Relaxed structures from a DFT study of CH3C(C)CH3 adsorbed on Mo/N-terminated β-Mo2N(001)

They can include metastable forms and reference structures, such as a clean host or a free molecule. Learned potentials proposed many of the starting structures, and made any amorphous part.

A slab (C4H6Mo72N36), relaxed in rev-vdW-DF2 with the first 72 atoms held:
118
Lattice="12.0037 0 0 -3.0009 9.0027 0 0 0 27.5" pbc="T T F"
Mo 1.511 1.5 6
Mo 7.512 1.5 6
Mo -1.49 4.501 6
Mo 4.511 4.501 6
Mo 1.51 7.502 6
Mo 7.512 7.502 6
N 0.01 0 6.094
N 6.012 0 6.094
N 3.011 3.001 6.094
N 9.013 3.001 6.094
N 0.01 6.002 6.094
N 6.012 6.002 6.094
Mo 4.511 1.5 6.189
Mo 10.513 1.5 6.189
Mo 1.511 4.501 6.189
Mo 7.512 4.501 6.189
Mo -1.49 7.502 6.189
Mo 4.511 7.502 6.189
Mo 3.011 0 7.997
Mo 9.013 0 7.997
Mo 0.01 3.001 7.997
Mo 6.012 3.001 7.997
Mo 3.011 6.002 7.997
Mo 9.013 6.002 7.997
N 1.511 1.5 8.091
N 7.512 1.5 8.091
N -1.49 4.501 8.091
N 4.511 4.501 8.091
N 1.51 7.502 8.091
N 7.512 7.502 8.091
Mo 0.01 0 8.185
Mo 6.012 0 8.185
Mo 3.011 3.001 8.185
Mo 9.013 3.001 8.185
Mo 0.01 6.002 8.185
Mo 6.012 6.002 8.185
Mo 4.511 1.5 9.993
Mo 10.513 1.5 9.993
Mo 1.511 4.501 9.993
Mo 7.512 4.501 9.993
Mo -1.49 7.502 9.993
Mo 4.511 7.502 9.993
N 3.011 0 10.088
N 9.013 0 10.088
N 0.01 3.001 10.088
N 6.012 3.001 10.088
N 3.011 6.002 10.088
N 9.013 6.002 10.088
Mo 1.511 1.5 10.182
Mo 7.512 1.5 10.182
Mo -1.49 4.501 10.182
Mo 4.511 4.501 10.182
Mo 1.51 7.502 10.182
Mo 7.512 7.502 10.182
Mo 0.01 0 11.99
Mo 6.012 0 11.99
Mo 3.011 3.001 11.99
Mo 9.013 3.001 11.99
Mo 0.01 6.002 11.99
Mo 6.012 6.002 11.99
N 4.511 1.5 12.084
N 10.513 1.5 12.084
N 1.511 4.501 12.084
N 7.512 4.501 12.084
N -1.49 7.502 12.084
N 4.511 7.502 12.084
Mo 3.011 0 12.178
Mo 9.013 0 12.178
Mo 0.01 3.001 12.178
Mo 6.012 3.001 12.178
Mo 3.011 6.002 12.178
Mo 9.013 6.002 12.178
N 11.998 0.008 14.066
Mo 1.506 1.49 14.15
N 3.026 2.977 14.05
N 8.995 3.022 14.056
N 0.021 5.988 14.064
N 6.013 6.006 14.061
N 3.011 8.995 14.057
Mo 7.498 1.51 14.159
Mo 10.503 1.529 14.244
Mo -1.501 4.526 14.163
Mo 1.52 4.474 14.242
Mo 4.526 4.491 14.154
Mo -1.497 7.495 14.183
Mo 1.513 7.491 14.152
Mo 7.524 7.501 14.172
Mo 4.564 1.539 14.251
Mo 7.47 4.472 14.257
Mo 4.509 7.497 14.27
Mo 9.019 0.02 15.988
Mo 0.017 2.993 15.986
Mo 3.018 3.027 16.045
Mo 6.014 3.005 15.993
Mo 3 5.992 15.99
Mo 6.034 0.014 16.054
Mo 9.017 2.988 16.051
Mo 6 5.997 16.06
Mo -0.113 6.081 16.067
Mo 9.1 6.098 16.09
Mo -2.901 8.887 16.068
Mo -0.061 8.921 16.111
N 1.513 1.549 16.29
N 7.507 1.516 16.343
N 4.523 4.494 16.341
N 10.508 4.456 16.313
N 1.57 7.487 16.288
N 7.456 7.513 16.315
C -1.445 7.549 17.103
C -0.822 8.162 18.244
H 0.637 0.708 18.538
H 0.701 6.594 18.526
C 1.41 0.154 19.098
C 0.167 7.377 19.091
H 0.933 8.034 19.536
H 2.08 0.902 19.553
H -0.367 6.877 19.921
H -2.103 8.624 19.922

A slab (C4H6Mo72N36), relaxed in rev-vdW-DF2 with the first 72 atoms held:
118
Lattice="12.0037 0 0 -3.0009 9.0027 0 0 0 27.5" pbc="T T F"
Mo 1.511 1.5 6
Mo 7.512 1.5 6
Mo -1.49 4.501 6
Mo 4.511 4.501 6
Mo 1.51 7.502 6
Mo 7.512 7.502 6
N 0.01 0 6.094
N 6.012 0 6.094
N 3.011 3.001 6.094
N 9.013 3.001 6.094
N 0.01 6.002 6.094
N 6.012 6.002 6.094
Mo 4.511 1.5 6.189
Mo 10.513 1.5 6.189
Mo 1.511 4.501 6.189
Mo 7.512 4.501 6.189
Mo -1.49 7.502 6.189
Mo 4.511 7.502 6.189
Mo 3.011 0 7.997
Mo 9.013 0 7.997
Mo 0.01 3.001 7.997
Mo 6.012 3.001 7.997
Mo 3.011 6.002 7.997
Mo 9.013 6.002 7.997
N 1.511 1.5 8.091
N 7.512 1.5 8.091
N -1.49 4.501 8.091
N 4.511 4.501 8.091
N 1.51 7.502 8.091
N 7.512 7.502 8.091
Mo 0.01 0 8.185
Mo 6.012 0 8.185
Mo 3.011 3.001 8.185
Mo 9.013 3.001 8.185
Mo 0.01 6.002 8.185
Mo 6.012 6.002 8.185
Mo 4.511 1.5 9.993
Mo 10.513 1.5 9.993
Mo 1.511 4.501 9.993
Mo 7.512 4.501 9.993
Mo -1.49 7.502 9.993
Mo 4.511 7.502 9.993
N 3.011 0 10.088
N 9.013 0 10.088
N 0.01 3.001 10.088
N 6.012 3.001 10.088
N 3.011 6.002 10.088
N 9.013 6.002 10.088
Mo 1.511 1.5 10.182
Mo 7.512 1.5 10.182
Mo -1.49 4.501 10.182
Mo 4.511 4.501 10.182
Mo 1.51 7.502 10.182
Mo 7.512 7.502 10.182
Mo 0.01 0 11.99
Mo 6.012 0 11.99
Mo 3.011 3.001 11.99
Mo 9.013 3.001 11.99
Mo 0.01 6.002 11.99
Mo 6.012 6.002 11.99
N 4.511 1.5 12.084
N 10.513 1.5 12.084
N 1.511 4.501 12.084
N 7.512 4.501 12.084
N -1.49 7.502 12.084
N 4.511 7.502 12.084
Mo 3.011 0 12.178
Mo 9.013 0 12.178
Mo 0.01 3.001 12.178
Mo 6.012 3.001 12.178
Mo 3.011 6.002 12.178
Mo 9.013 6.002 12.178
N 3.003 3.008 14.021
N 0.011 0.004 14.056
N 9.015 2.992 14.057
N 0.004 6.014 14.057
N 6.031 5.979 14.051
N 3.031 8.981 14.085
Mo 1.533 1.512 14.168
Mo 4.496 1.514 14.2
Mo 7.51 1.485 14.175
Mo -1.497 4.51 14.157
Mo 4.508 4.465 14.169
Mo 7.567 4.539 14.242
Mo -1.54 7.459 14.242
Mo 1.519 7.511 14.176
Mo 4.514 7.485 14.248
Mo 7.527 7.491 14.155
Mo 10.512 1.497 14.269
Mo 1.521 4.508 14.264
Mo 0.008 3.015 15.989
Mo 0.014 5.984 16.049
Mo 3.011 6.01 15.992
Mo 6.013 6.013 16.044
Mo 9.013 6.001 15.991
Mo 6.008 8.985 15.987
Mo 3.094 0.074 16.053
Mo 5.887 0.114 16.103
Mo 5.95 2.908 16.056
Mo 9.033 3.006 16.055
Mo 9.003 8.991 16.053
Mo 3.116 2.911 16.173
N 1.457 1.516 16.29
N 7.57 1.488 16.312
N -1.499 4.517 16.34
N 4.514 4.546 16.299
N 1.504 7.459 16.32
N 7.522 7.488 16.34
C 4.506 1.507 17.12
C 3.883 2.142 18.253
H 2.348 0.588 18.528
H 5.477 3.638 18.519
C 2.901 1.352 19.103
C 4.696 3.112 19.097
H 2.149 2.008 19.572
H 4.059 3.886 19.556
H 3.441 0.825 19.913
H 5.206 2.566 19.913

A slab (C4H6Mo72N36), relaxed in rev-vdW-DF2 with the first 72 atoms held:
118
Lattice="12.0037 0 0 -3.0009 9.0027 0 0 0 27.5" pbc="T T F"
Mo 1.511 1.5 6
Mo 7.512 1.5 6
Mo -1.49 4.501 6
Mo 4.511 4.501 6
Mo 1.51 7.502 6
Mo 7.512 7.502 6
N 0.01 0 6.094
N 6.012 0 6.094
N 3.011 3.001 6.094
N 9.013 3.001 6.094
N 0.01 6.002 6.094
N 6.012 6.002 6.094
Mo 4.511 1.5 6.189
Mo 10.513 1.5 6.189
Mo 1.511 4.501 6.189
Mo 7.512 4.501 6.189
Mo -1.49 7.502 6.189
Mo 4.511 7.502 6.189
Mo 3.011 0 7.997
Mo 9.013 0 7.997
Mo 0.01 3.001 7.997
Mo 6.012 3.001 7.997
Mo 3.011 6.002 7.997
Mo 9.013 6.002 7.997
N 1.511 1.5 8.091
N 7.512 1.5 8.091
N -1.49 4.501 8.091
N 4.511 4.501 8.091
N 1.51 7.502 8.091
N 7.512 7.502 8.091
Mo 0.01 0 8.185
Mo 6.012 0 8.185
Mo 3.011 3.001 8.185
Mo 9.013 3.001 8.185
Mo 0.01 6.002 8.185
Mo 6.012 6.002 8.185
Mo 4.511 1.5 9.993
Mo 10.513 1.5 9.993
Mo 1.511 4.501 9.993
Mo 7.512 4.501 9.993
Mo -1.49 7.502 9.993
Mo 4.511 7.502 9.993
N 3.011 0 10.088
N 9.013 0 10.088
N 0.01 3.001 10.088
N 6.012 3.001 10.088
N 3.011 6.002 10.088
N 9.013 6.002 10.088
Mo 1.511 1.5 10.182
Mo 7.512 1.5 10.182
Mo -1.49 4.501 10.182
Mo 4.511 4.501 10.182
Mo 1.51 7.502 10.182
Mo 7.512 7.502 10.182
Mo 0.01 0 11.99
Mo 6.012 0 11.99
Mo 3.011 3.001 11.99
Mo 9.013 3.001 11.99
Mo 0.01 6.002 11.99
Mo 6.012 6.002 11.99
N 4.511 1.5 12.084
N 10.513 1.5 12.084
N 1.511 4.501 12.084
N 7.512 4.501 12.084
N -1.49 7.502 12.084
N 4.511 7.502 12.084
Mo 3.011 0 12.178
Mo 9.013 0 12.178
Mo 0.01 3.001 12.178
Mo 6.012 3.001 12.178
Mo 3.011 6.002 12.178
Mo 9.013 6.002 12.178
N 0.003 0.007 14.022
N 3.03 2.978 14.051
N 9.007 3.013 14.057
N 0.03 5.98 14.084
N 6.014 6.006 14.056
N 3.013 8.994 14.057
Mo 1.507 1.464 14.169
Mo 4.567 1.538 14.241
Mo 7.506 1.509 14.157
Mo -1.482 4.511 14.176
Mo 1.514 4.484 14.248
Mo 4.526 4.491 14.155
Mo 7.464 4.458 14.243
Mo -1.506 7.515 14.2
Mo 1.509 7.487 14.175
Mo 7.536 7.513 14.168
Mo 10.524 1.507 14.264
Mo 4.511 7.499 14.269
Mo 9.01 0.014 15.989
Mo 0.01 3.008 15.992
Mo 3.013 3.012 16.044
Mo 6.013 3 15.991
Mo 9.018 2.983 16.049
Mo 3.008 5.984 15.987
Mo 6.032 0.005 16.055
Mo 6.002 5.989 16.052
Mo -0.113 6.115 16.102
Mo 9.095 6.075 16.054
Mo -0.05 8.91 16.055
Mo -2.885 8.913 16.173
N 1.514 1.545 16.3
N 7.504 1.516 16.34
N 4.521 4.487 16.34
N 10.507 4.458 16.32
N 1.569 7.49 16.311
N 7.459 7.518 16.29
C -1.492 7.509 17.117
C -2.116 8.137 18.253
H 2.468 0.641 18.521
H 8.36 6.574 18.521
C 1.698 0.101 19.1
C 8.913 7.335 19.1
H 1.06 0.864 19.577
H 8.161 7.983 19.58
H 9.46 6.801 19.901
H -0.779 8.551 19.903

A slab (C4H6Mo72N36), relaxed in rev-vdW-DF2 with the first 72 atoms held:
118
Lattice="12.0037 0 0 -3.0009 9.0027 0 0 0 27.5" pbc="T T F"
Mo 1.511 1.5 6
Mo 7.512 1.5 6
Mo -1.49 4.501 6
Mo 4.511 4.501 6
Mo 1.51 7.502 6
Mo 7.512 7.502 6
N 0.01 0 6.094
N 6.012 0 6.094
N 3.011 3.001 6.094
N 9.013 3.001 6.094
N 0.01 6.002 6.094
N 6.012 6.002 6.094
Mo 4.511 1.5 6.189
Mo 10.513 1.5 6.189
Mo 1.511 4.501 6.189
Mo 7.512 4.501 6.189
Mo -1.49 7.502 6.189
Mo 4.511 7.502 6.189
Mo 3.011 0 7.997
Mo 9.013 0 7.997
Mo 0.01 3.001 7.997
Mo 6.012 3.001 7.997
Mo 3.011 6.002 7.997
Mo 9.013 6.002 7.997
N 1.511 1.5 8.091
N 7.512 1.5 8.091
N -1.49 4.501 8.091
N 4.511 4.501 8.091
N 1.51 7.502 8.091
N 7.512 7.502 8.091
Mo 0.01 0 8.185
Mo 6.012 0 8.185
Mo 3.011 3.001 8.185
Mo 9.013 3.001 8.185
Mo 0.01 6.002 8.185
Mo 6.012 6.002 8.185
Mo 4.511 1.5 9.993
Mo 10.513 1.5 9.993
Mo 1.511 4.501 9.993
Mo 7.512 4.501 9.993
Mo -1.49 7.502 9.993
Mo 4.511 7.502 9.993
N 3.011 0 10.088
N 9.013 0 10.088
N 0.01 3.001 10.088
N 6.012 3.001 10.088
N 3.011 6.002 10.088
N 9.013 6.002 10.088
Mo 1.511 1.5 10.182
Mo 7.512 1.5 10.182
Mo -1.49 4.501 10.182
Mo 4.511 4.501 10.182
Mo 1.51 7.502 10.182
Mo 7.512 7.502 10.182
Mo 0.01 0 11.99
Mo 6.012 0 11.99
Mo 3.011 3.001 11.99
Mo 9.013 3.001 11.99
Mo 0.01 6.002 11.99
Mo 6.012 6.002 11.99
N 4.511 1.5 12.084
N 10.513 1.5 12.084
N 1.511 4.501 12.084
N 7.512 4.501 12.084
N -1.49 7.502 12.084
N 4.511 7.502 12.084
Mo 3.011 0 12.178
Mo 9.013 0 12.178
Mo 0.01 3.001 12.178
Mo 6.012 3.001 12.178
Mo 3.011 6.002 12.178
Mo 9.013 6.002 12.178
N 0.018 0 14.051
N 5.999 0.011 14.079
N 3.004 3.025 14.059
N 9.029 2.979 14.05
N 0.006 6.005 14.053
N 6.023 5.994 14.071
Mo 7.521 7.482 14.128
Mo 1.509 1.513 14.156
Mo 7.516 1.463 14.17
Mo 10.583 1.566 14.223
Mo -1.469 4.487 14.154
Mo 4.529 4.517 14.179
Mo 7.519 4.485 14.239
Mo 1.509 7.516 14.151
Mo 4.491 7.5 14.21
Mo 4.513 1.515 14.253
Mo 1.487 4.491 14.267
Mo -1.499 7.507 14.26
Mo 0.011 0.034 16.047
Mo 2.992 -0.001 15.97
Mo 0.01 2.994 15.986
Mo 3.007 2.978 16.049
Mo 6.024 3.024 15.976
Mo 9.016 3.028 16.045
Mo -0.055 5.996 16.047
Mo 3.007 6.01 15.973
Mo 8.998 5.986 15.985
Mo 5.988 8.94 16.044
Mo 5.889 6.122 16.104
Mo 3.071 8.955 16.157
N 1.504 1.515 16.344
N 7.539 1.565 16.301
N -1.484 4.483 16.342
N 4.506 4.473 16.326
N 1.441 7.497 16.259
N 7.598 7.484 16.254
C 4.857 7.671 17.233
H 5.6 0.734 18.041
C 3.753 7.805 18.091
H 3.224 5.649 18.206
C 6.357 0.135 18.679
C 3.066 6.616 18.737
H 7.208 0.814 18.826
H 1.984 6.773 18.865
H 5.786 0.003 19.611
H 3.505 6.438 19.738
